Computed properties of Sr5V4O15 (P-3m1)

Sr5V4O15 was modelled from Sr5Nb4O15 (P-3m1; itself a constructed crystal) by replacing Nb by V.

Method
HSE06: hybrid DFT (VASP), gave the structure
r2SCAN: meta-GGA DFT (VASP), relaxed for itself
PET-OMAD-S: machine-learned potential, relaxed for itself
TASK: meta-GGA DFT (VASP), at the HSE06 geometry

Computing times, on virtual CPUs of a shared Intel Xeon server
Method | k-points | One run
HSE06 (VASP) | 3×3×1 | 15 min on 16 CPUs
r2SCAN (VASP) | 5×5×2 | 3.7 min on 6 CPUs
TASK (VASP) | 5×5×2 | 4.5 min on 4 CPUs
r2SCANh (VASP) | 3×3×1 | 7.9 min on 16 CPUs
PET-OMAD-S | n/a | under 1 s on 1 CPU
One run is the wall time to compute the 24-atom cell from scratch, at fixed geometry with those k-points, plus any analysis of its bands, orbitals and charges, which differs between methods. Semilocal runs correct the energies, forces and stresses of HSE06 (VASP) for a coarse k-mesh, and a single run's time leaves them out.

TASK is a meta-GGA for band gaps, whose exchange depends strongly on the kinetic energy density, with LDA correlation. The HSE06 k-mesh is coarse, which can put its gap about 0.1 eV off.

Properties
Property | Method and value
Band gap (eV) | HSE06 gives 2.73, r2SCAN gives 1.62, TASK gives 1.93
Formation energy (eV/atom) | HSE06 gives −2.814, r2SCAN gives −3.019
Volume per atom (Å³) | HSE06 gives 11.81, r2SCAN gives 11.85, PET-OMAD-S gives 11.58
Bulk modulus (GPa) | PET-OMAD-S gives 130
Harmonic-mean electron mass (m_e) | r2SCAN gives 1.047

In HSE06 the gap is nearly direct; the conduction edge is mainly V d.

Stability
At 0 K, PET-OMAD-S finds it unstable, with imaginary vibration at the zone centre (down to 199i cm⁻¹).

Structure
data_Sr5V4O15
_symmetry_space_group_name_H-M 'P-3m1'
_symmetry_Int_Tables_number 164
_cell_length_a 5.423
_cell_length_b 5.423
_cell_length_c 11.125
_cell_angle_alpha 90
_cell_angle_beta 90
_cell_angle_gamma 120
loop_
_atom_site_label
_atom_site_fract_x
_atom_site_fract_y
_atom_site_fract_z
O1 0 0.5 0
O2 0.343 0.1715 0.1924
O3 0.1619 0.3237 0.3879
Sr1 0 0 0
Sr2 0.3333 0.6667 0.1961
Sr3 0.6667 0.3333 0.419
V1 0 0 0.3223
V2 0.6667 0.3333 0.1087

V has 6 O at 1.69 to 2.16 Å.